Relaxed structures: Ni(001) on LaInO3(010) (orthorhombic perovskite structure)

The metal film is strained to fit the substrate, and the learned potential PET-MAD placed it. DFT then relaxed the substrate's upper half and the film's two nearest planes, with the rest of the film rigid.

The substrate's slab alone (12 In, 12 La and 36 O atoms), relaxed in r2SCAN+rVV10:
60
Lattice="5.7177 0 0 0 17.8028 0 0 0 26.1695" pbc="T T F"
O 5.253 2.926 5.5
O 5.253 8.86 5.5
O 5.253 14.795 5.5
In 3.535 3.73 5.789
In 3.535 9.665 5.789
In 3.535 15.599 5.789
O 2.039 4.928 6.156
O 2.039 10.862 6.156
O 2.039 16.796 6.156
La 0.484 3.444 7.538
La 0.484 9.379 7.538
La 0.484 15.313 7.538
O 3.12 2.696 7.614
O 3.12 8.63 7.614
O 3.12 14.564 7.614
O 5.035 5.474 7.747
O 5.035 11.409 7.747
O 5.035 17.343 7.747
La 2.913 0.349 7.884
La 2.913 6.284 7.884
La 2.913 12.218 7.884
O 1.119 1.79 9.297
O 1.74 4.758 9.297
O 1.119 7.725 9.297
O 1.74 10.692 9.297
O 1.119 13.659 9.297
O 1.74 16.626 9.297
In 2.852 2.963 9.845
In 0.023 5.931 9.758
In 2.847 8.899 9.845
In 0.024 11.865 9.759
In 2.849 14.831 9.846
In 0.024 17.801 9.759
O 3.979 1.15 10.224
O 3.98 7.089 10.227
O 3.982 13.02 10.231
O 4.562 4.206 10.387
O 4.562 10.136 10.383
O 4.562 16.07 10.383
O 2.136 3.343 11.81
O 2.121 9.27 11.81
O 2.125 15.208 11.811
O 0.81 0.299 11.924
La 5.622 2.662 11.879
La 3.016 5.519 11.854
O 0.802 6.227 11.921
La 5.61 8.586 11.872
La 3.026 11.443 11.864
O 0.813 12.164 11.924
La 5.613 14.526 11.874
La 3.025 17.381 11.858
O 4.166 1.152 13.333
O 4.162 7.068 13.338
O 4.168 13.018 13.337
O 4.881 3.993 13.608
O 4.795 9.962 13.551
O 4.807 15.9 13.558
In 5.609 5.786 13.747
In 5.605 11.72 13.739
In 5.606 17.663 13.742

The substrate's slab alone (12 In, 12 La and 36 O atoms), relaxed in r2SCAN+rVV10:
60
Lattice="5.7177 0 0 0 17.8028 0 0 0 26.1695" pbc="T T F"
O 5.253 2.926 5.5
O 5.253 8.86 5.5
O 5.253 14.795 5.5
In 3.535 3.73 5.789
In 3.535 9.665 5.789
In 3.535 15.599 5.789
O 2.039 4.928 6.156
O 2.039 10.862 6.156
O 2.039 16.796 6.156
La 0.484 3.444 7.538
La 0.484 9.379 7.538
La 0.484 15.313 7.538
O 3.12 2.696 7.614
O 3.12 8.63 7.614
O 3.12 14.564 7.614
O 5.035 5.474 7.747
O 5.035 11.409 7.747
O 5.035 17.343 7.747
La 2.913 0.349 7.884
La 2.913 6.284 7.884
La 2.913 12.218 7.884
O 1.119 1.79 9.297
O 1.74 4.758 9.297
O 1.119 7.725 9.297
O 1.74 10.692 9.297
O 1.119 13.659 9.297
O 1.74 16.626 9.297
In 2.851 2.963 9.847
In 0.025 5.93 9.758
In 2.851 8.898 9.847
In 0.025 11.864 9.758
In 2.851 14.832 9.847
In 0.025 17.799 9.758
O 3.977 1.147 10.218
O 3.977 7.081 10.218
O 3.977 13.015 10.218
O 4.561 4.205 10.392
O 4.561 10.139 10.392
O 4.561 16.073 10.392
O 2.133 3.338 11.81
O 2.133 9.272 11.81
O 2.133 15.206 11.81
O 0.802 0.295 11.916
La 5.619 2.653 11.877
La 3.017 5.516 11.858
O 0.802 6.229 11.916
La 5.619 8.587 11.877
La 3.017 11.451 11.858
O 0.802 12.164 11.916
La 5.619 14.521 11.877
La 3.017 17.385 11.858
O 4.156 1.125 13.329
O 4.156 7.059 13.329
O 4.156 12.993 13.329
O 4.88 3.988 13.606
O 4.88 9.922 13.606
O 4.88 15.856 13.606
In 5.608 5.784 13.747
In 5.608 11.718 13.747
In 5.608 17.653 13.747

The strained film alone (68 Ni atoms), relaxed in r2SCAN+rVV10:
68
Lattice="5.7177 0 0 0 17.8028 0 0 0 26.1695" pbc="T T F"
Ni 0.706 0.719 15.791
Ni 3.06 1.766 15.791
Ni 5.414 2.814 15.791
Ni 2.051 3.861 15.791
Ni 4.405 4.908 15.791
Ni 1.042 5.955 15.791
Ni 3.396 7.002 15.791
Ni 0.033 8.05 15.791
Ni 2.387 9.097 15.791
Ni 4.742 10.144 15.791
Ni 1.378 11.191 15.791
Ni 3.733 12.239 15.791
Ni 0.369 13.286 15.791
Ni 2.724 14.333 15.791
Ni 5.078 15.38 15.791
Ni 1.715 16.427 15.791
Ni 4.069 17.475 15.791
Ni 2.387 0.195 17.462
Ni 4.741 1.242 17.462
Ni 1.378 2.29 17.462
Ni 3.732 3.337 17.462
Ni 0.369 4.384 17.462
Ni 2.723 5.431 17.462
Ni 5.078 6.479 17.462
Ni 1.714 7.526 17.462
Ni 4.069 8.573 17.462
Ni 0.705 9.62 17.462
Ni 3.06 10.668 17.462
Ni 5.414 11.715 17.462
Ni 2.051 12.762 17.462
Ni 4.405 13.809 17.462
Ni 1.042 14.856 17.462
Ni 3.396 15.904 17.462
Ni 0.033 16.951 17.462
Ni 0.705 0.718 19.223
Ni 3.059 1.765 19.223
Ni 5.413 2.812 19.223
Ni 2.05 3.86 19.223
Ni 4.404 4.907 19.223
Ni 1.041 5.954 19.223
Ni 3.395 7.001 19.223
Ni 0.032 8.049 19.223
Ni 2.386 9.096 19.223
Ni 4.741 10.143 19.223
Ni 1.377 11.19 19.223
Ni 3.732 12.238 19.223
Ni 0.368 13.285 19.223
Ni 2.723 14.332 19.223
Ni 5.077 15.379 19.223
Ni 1.714 16.426 19.223
Ni 4.068 17.474 19.223
Ni 2.386 0.194 20.956
Ni 4.741 1.242 20.956
Ni 1.377 2.289 20.956
Ni 3.732 3.336 20.956
Ni 0.368 4.383 20.956
Ni 2.723 5.431 20.956
Ni 5.077 6.478 20.956
Ni 1.714 7.525 20.956
Ni 4.068 8.572 20.956
Ni 0.705 9.62 20.956
Ni 3.059 10.667 20.956
Ni 5.413 11.714 20.956
Ni 2.05 12.761 20.956
Ni 4.404 13.808 20.956
Ni 1.041 14.856 20.956
Ni 3.395 15.903 20.956
Ni 0.032 16.95 20.956
